Relaxed structures: SrCa3Cu4

Films of SrCa3Cu4 with (11-20) faces were cut to different thicknesses. Each has the bulk's composition, and bare surfaces. The in-plane lattice was held at the bulk's, and all atoms relaxed.

The (11-20) surface of SrCa3Cu4 (P3m1), 4.2 Å film, relaxed in r2SCAN:
16
Lattice="14.5275 0 0 0 7.2542 0 0 0 15.0787" pbc="T T F"
Cu 5.48 3.36 6.536
Sr 0.027 3.91 6.471
Cu 5.478 5.744 6.535
Ca 7.304 0.937 6.634
Cu 12.537 1.461 6.559
Ca 10.709 3.902 6.624
Cu 12.545 6.36 6.56
Ca 3.639 0.924 6.667
Ca 3.639 4.551 8.412
Ca 7.304 4.564 8.445
Ca 10.709 0.275 8.455
Cu 5.478 2.117 8.543
Cu 12.545 2.733 8.519
Cu 12.537 5.088 8.52
Cu 5.48 6.987 8.542
Sr 0.027 0.283 8.607

The (11-20) surface of SrCa3Cu4 (P3m1), 4.2 Å film, relaxed in PBEsol:
16
Lattice="14.2418 0 0 0 7.2006 0 0 0 15.0787" pbc="T T F"
Cu 12.281 1.462 6.547
Cu 5.382 3.326 6.528
Sr 0.022 3.884 6.509
Cu 5.378 5.704 6.527
Cu 12.289 6.309 6.548
Ca 7.169 0.925 6.644
Ca 10.493 3.877 6.632
Ca 3.567 0.915 6.684
Ca 10.493 0.277 8.447
Ca 3.567 4.515 8.394
Ca 7.169 4.525 8.435
Cu 12.289 2.709 8.53
Cu 12.281 5.062 8.532
Sr 0.022 0.284 8.57
Cu 5.378 2.104 8.552
Cu 5.382 6.926 8.551

The (11-20) surface of SrCa3Cu4 (P3m1), 6.2 Å film, relaxed in r2SCAN:
24
Lattice="14.5275 0 0 0 7.2542 0 0 0 17.1573" pbc="T T F"
Sr 0.009 3.8 6.408
Cu 12.477 1.371 6.538
Cu 5.5 3.465 6.539
Cu 12.509 6.259 6.549
Ca 3.672 1.042 6.61
Ca 7.337 1.026 6.61
Ca 10.69 3.809 6.619
Cu 5.478 5.831 6.55
Sr 0.049 0.201 8.579
Ca 10.706 0.184 8.579
Cu 5.501 2.231 8.579
Cu 12.554 2.609 8.579
Ca 3.635 4.629 8.579
Ca 7.312 4.652 8.579
Cu 12.562 5.012 8.579
Cu 5.491 7.072 8.579
Ca 3.672 1.042 10.548
Ca 7.337 1.026 10.548
Ca 10.69 3.809 10.538
Cu 12.477 1.371 10.62
Cu 5.5 3.465 10.619
Cu 5.478 5.831 10.607
Cu 12.509 6.259 10.608
Sr 0.009 3.8 10.749

The (11-20) surface of SrCa3Cu4 (P3m1), 6.2 Å film, relaxed in PBEsol:
24
Lattice="14.2418 0 0 0 7.2006 0 0 0 17.1573" pbc="T T F"
Sr 0.018 3.768 6.448
Cu 12.232 1.365 6.533
Cu 5.392 3.436 6.536
Cu 5.366 5.797 6.547
Cu 12.268 6.203 6.544
Ca 3.588 1.039 6.63
Ca 7.204 1.014 6.634
Ca 10.469 3.786 6.643
Sr 0.04 0.192 8.579
Ca 10.508 0.174 8.579
Cu 5.392 2.218 8.579
Cu 12.31 2.586 8.579
Ca 3.568 4.601 8.579
Ca 7.16 4.627 8.579
Cu 12.323 4.97 8.579
Cu 5.374 7.024 8.579
Ca 3.588 1.039 10.527
Ca 7.204 1.014 10.524
Ca 10.469 3.786 10.514
Cu 12.232 1.365 10.624
Cu 5.392 3.436 10.621
Cu 5.366 5.797 10.61
Cu 12.268 6.203 10.613
Sr 0.018 3.768 10.71

The (11-20) surface of SrCa3Cu4 (P3m1), 8.3 Å film, relaxed in r2SCAN:
32
Lattice="14.5275 0 0 0 7.2542 0 0 0 19.236" pbc="T T F"
Sr 14.504 3.753 6.374
Cu 12.455 1.313 6.536
Cu 12.474 6.194 6.539
Ca 3.671 1.097 6.62
Cu 5.521 3.52 6.561
Cu 5.497 5.899 6.563
Ca 7.35 1.077 6.661
Ca 10.672 3.757 6.656
Sr 0.06 0.132 8.52
Ca 10.728 0.121 8.618
Cu 5.476 2.291 8.577
Cu 12.567 2.545 8.556
Ca 3.633 4.696 8.559
Ca 7.319 4.716 8.602
Cu 12.566 4.966 8.557
Cu 5.47 7.122 8.574
Ca 7.319 1.089 10.634
Ca 10.728 3.748 10.618
Ca 3.633 1.069 10.676
Cu 12.566 1.339 10.679
Cu 5.47 3.495 10.662
Sr 0.06 3.759 10.716
Cu 5.476 5.918 10.659
Cu 12.567 6.172 10.68
Ca 10.672 0.13 12.58
Ca 3.671 4.724 12.616
Ca 7.35 4.704 12.575
Cu 5.497 2.271 12.673
Cu 12.474 2.567 12.697
Cu 12.455 4.94 12.7
Cu 5.521 7.147 12.675
Sr 14.504 0.126 12.862

The (11-20) surface of SrCa3Cu4 (P3m1), 8.3 Å film, relaxed in PBEsol:
32
Lattice="14.2418 0 0 0 7.2006 0 0 0 19.236" pbc="T T F"
Sr 14.224 3.721 6.419
Cu 12.206 1.306 6.537
Cu 12.228 6.14 6.541
Ca 3.594 1.094 6.636
Cu 5.418 3.492 6.558
Cu 5.389 5.864 6.561
Ca 7.213 1.07 6.683
Ca 10.452 3.727 6.681
Sr 0.058 0.122 8.526
Ca 10.52 0.112 8.624
Cu 5.365 2.281 8.58
Cu 12.326 2.518 8.562
Ca 3.562 4.669 8.564
Ca 7.171 4.689 8.609
Cu 12.325 4.924 8.563
Cu 5.357 7.075 8.577
Ca 7.171 1.089 10.627
Ca 10.52 3.713 10.611
Ca 3.562 1.069 10.672
Cu 12.325 1.324 10.673
Cu 5.357 3.475 10.659
Sr 0.058 3.722 10.71
Cu 5.365 5.881 10.656
Cu 12.326 6.119 10.674
Ca 10.452 0.127 12.555
Ca 3.594 4.694 12.6
Ca 7.213 4.67 12.553
Cu 5.389 2.263 12.675
Cu 12.228 2.54 12.695
Cu 12.206 4.906 12.699
Cu 5.418 7.092 12.678
Sr 14.224 0.121 12.817

The (11-20) surface of SrCa3Cu4 (P3m1), 10.4 Å film, relaxed in r2SCAN:
40
Lattice="14.5275 0 0 0 7.2542 0 0 0 21.3147" pbc="T T F"
Sr 14.472 3.729 6.338
Cu 12.38 1.301 6.515
Cu 12.425 6.178 6.519
Ca 3.684 1.128 6.627
Cu 5.576 3.536 6.562
Cu 5.529 5.917 6.563
Ca 7.395 1.079 6.687
Ca 10.611 3.755 6.683
Sr 0.048 0.115 8.455
Cu 12.549 2.527 8.536
Ca 3.636 4.716 8.529
Cu 12.558 4.941 8.536
Ca 10.716 0.096 8.643
Cu 5.495 2.306 8.58
Ca 7.327 4.74 8.641
Cu 5.481 7.147 8.576
Ca 3.632 1.09 10.657
Ca 7.331 1.114 10.657
Cu 12.59 1.315 10.657
Cu 5.438 3.528 10.657
Sr 0.106 3.729 10.657
Ca 10.75 3.725 10.657
Cu 5.436 5.923 10.657
Cu 12.6 6.152 10.657
Ca 10.716 0.096 12.672
Cu 5.495 2.306 12.735
Ca 7.327 4.74 12.674
Cu 5.481 7.147 12.739
Cu 12.549 2.527 12.778
Ca 3.636 4.716 12.785
Cu 12.558 4.941 12.778
Sr 0.048 0.115 12.859
Ca 7.395 1.079 14.627
Ca 10.611 3.755 14.632
Ca 3.684 1.128 14.688
Cu 12.38 1.301 14.8
Cu 5.576 3.536 14.753
Cu 5.529 5.917 14.752
Cu 12.425 6.178 14.796
Sr 14.472 3.729 14.977

The (11-20) surface of SrCa3Cu4 (P3m1), 10.4 Å film, relaxed in PBEsol:
40
Lattice="14.2418 0 0 0 7.2006 0 0 0 21.3147" pbc="T T F"
Sr 14.198 3.706 6.391
Cu 12.14 1.303 6.524
Cu 12.183 6.131 6.529
Ca 3.606 1.115 6.645
Cu 5.467 3.499 6.564
Cu 5.421 5.874 6.564
Ca 7.256 1.066 6.711
Ca 10.398 3.732 6.708
Sr 0.047 0.115 8.47
Ca 3.563 4.679 8.53
Cu 5.382 2.288 8.589
Cu 12.306 2.51 8.551
Ca 7.177 4.704 8.649
Cu 12.316 4.909 8.55
Cu 5.366 7.089 8.584
Ca 10.51 0.097 8.651
Ca 3.547 1.083 10.657
Ca 7.185 1.103 10.657
Cu 12.35 1.309 10.657
Cu 5.32 3.497 10.657
Sr 0.113 3.701 10.657
Ca 10.535 3.699 10.657
Cu 5.316 5.881 10.657
Cu 12.36 6.106 10.657
Ca 10.51 0.097 12.664
Cu 5.382 2.288 12.726
Ca 7.177 4.704 12.666
Cu 5.366 7.089 12.731
Sr 0.047 0.115 12.844
Cu 12.306 2.51 12.764
Ca 3.563 4.679 12.785
Cu 12.316 4.909 12.764
Ca 7.256 1.066 14.603
Ca 10.398 3.732 14.606
Ca 3.606 1.115 14.67
Cu 12.14 1.303 14.79
Cu 5.467 3.499 14.751
Cu 5.421 5.874 14.75
Cu 12.183 6.131 14.786
Sr 14.198 3.706 14.924
